Relaxed structures: InAs/Al0.6875Ga0.3125Sb on AlAs0.25Sb0.75(001)

Each layer is strained to the substrate's lattice, and an alloy is one quasirandom cell.

Bulk Al0.6875Ga0.3125Sb, strained in its (001) plane (11 Al, 5 Ga and 16 Sb atoms), relaxed in r2SCAN+rVV10:
32
Lattice="8.5419 0 0 0 8.5419 0 0 0 12.5056" pbc="T T T"
Al 4.274 4.272 0.773
Al 8.539 4.273 0.768
Ga 4.274 8.539 0.768
Al 8.539 8.541 0.766
Sb 2.144 0 2.331
Sb 2.135 4.271 2.337
Sb 6.407 4.273 2.341
Sb 6.397 8.54 2.335
Al 2.141 2.136 3.908
Al 6.401 2.136 3.908
Al 2.14 6.406 3.908
Al 6.401 6.406 3.908
Sb 0 2.134 5.476
Sb 4.271 2.142 5.488
Sb 4.273 6.4 5.485
Sb 8.54 6.409 5.472
Ga 4.274 4.274 7.049
Al 8.541 4.274 7.044
Al 8.54 8.539 7.047
Al 4.272 8.539 7.05
Sb 6.406 0 8.617
Sb 2.145 4.278 8.603
Sb 6.398 4.272 8.611
Sb 2.135 8.534 8.608
Al 2.14 2.134 10.161
Ga 6.401 2.135 10.162
Ga 2.14 6.407 10.159
Ga 6.401 6.407 10.161
Sb 4.278 2.128 11.723
Sb 8.534 2.137 11.71
Sb -0.001 6.405 11.701
Sb 4.271 6.413 11.714

A superlattice of the two layers (18 Al, 24 As, 6 Ga, 24 In and 24 Sb atoms), relaxed in r2SCAN:
96
Lattice="8.5418 0 0 0 8.5418 0 0 0 37.1681" pbc="T T T"
In 0.001 0 0.765
In 4.271 0 0.766
In 0.001 4.271 0.761
In 4.271 4.271 0.767
As 2.135 0 2.302
As 6.407 0 2.301
As 2.134 4.271 2.301
As 6.408 4.271 2.301
In 2.135 2.136 3.839
In 6.407 2.136 3.838
In 2.135 6.406 3.839
In 6.407 6.406 3.839
As 0 2.135 5.373
As 4.271 2.136 5.373
As 0 6.406 5.374
As 4.271 6.406 5.373
In 0 0 6.909
In 4.271 0 6.908
In 0 4.271 6.909
In 4.271 4.271 6.908
As 2.136 0 8.444
As 6.406 0 8.444
As 2.136 4.271 8.443
As 6.406 4.271 8.444
In 2.136 2.135 9.979
In 6.407 2.135 9.979
In 2.136 6.406 9.979
In 6.407 6.406 9.979
As 0 2.136 11.515
As 4.271 2.136 11.515
As 0 6.406 11.515
As 4.271 6.406 11.515
In 0 0 13.049
In 4.271 0 13.05
In 0 4.271 13.051
In 4.271 4.271 13.05
As 2.135 0 14.584
As 6.407 0 14.584
As 2.136 4.271 14.587
As 6.406 4.271 14.587
In 2.136 2.134 16.12
In 6.406 2.134 16.12
In 2.136 6.408 16.12
In 6.406 6.408 16.12
As 0 2.135 17.675
As 4.271 2.132 17.674
As 0 6.407 17.676
As 4.271 6.41 17.675
Al 0 0 18.983
Ga 4.271 0 19.005
Al 0 4.271 18.982
Al 4.271 4.271 18.985
Sb 2.135 4.271 20.547
Sb 6.407 4.27 20.547
Sb 2.136 0.001 20.552
Sb 6.406 0.001 20.552
Al 2.14 2.139 22.116
Al 6.402 2.139 22.116
Al 2.14 6.403 22.114
Al 6.402 6.403 22.111
Sb 0 2.134 23.68
Sb 4.271 2.142 23.692
Sb 4.273 6.4 23.687
Sb 8.539 6.409 23.675
Ga 4.274 4.274 25.249
Al 8.54 4.275 25.244
Al 8.54 8.539 25.247
Al 4.272 8.539 25.25
Sb 6.406 0 26.816
Sb 2.144 4.277 26.803
Sb 6.398 4.271 26.811
Sb 2.135 8.535 26.807
Al 2.139 2.134 28.362
Ga 6.399 2.135 28.364
Ga 2.141 6.406 28.36
Ga 6.4 6.407 28.362
Sb 4.276 2.129 29.926
Sb 8.534 2.139 29.911
Sb 0 6.404 29.903
Sb 4.271 6.412 29.917
Al 4.274 4.272 31.482
Al 8.539 4.273 31.475
Ga 4.274 8.539 31.476
Al 8.539 8.54 31.47
Sb 2.141 0 33.033
Sb 2.134 4.271 33.043
Sb 6.408 4.274 33.048
Sb 6.401 8.539 33.038
Al 2.139 2.133 34.608
Al 6.404 2.133 34.61
Al 2.139 6.409 34.609
Al 6.403 6.409 34.614
Sb 0.001 2.132 36.156
Sb 4.271 2.134 36.162
Sb 0.001 6.41 36.157
Sb 4.27 6.408 36.163
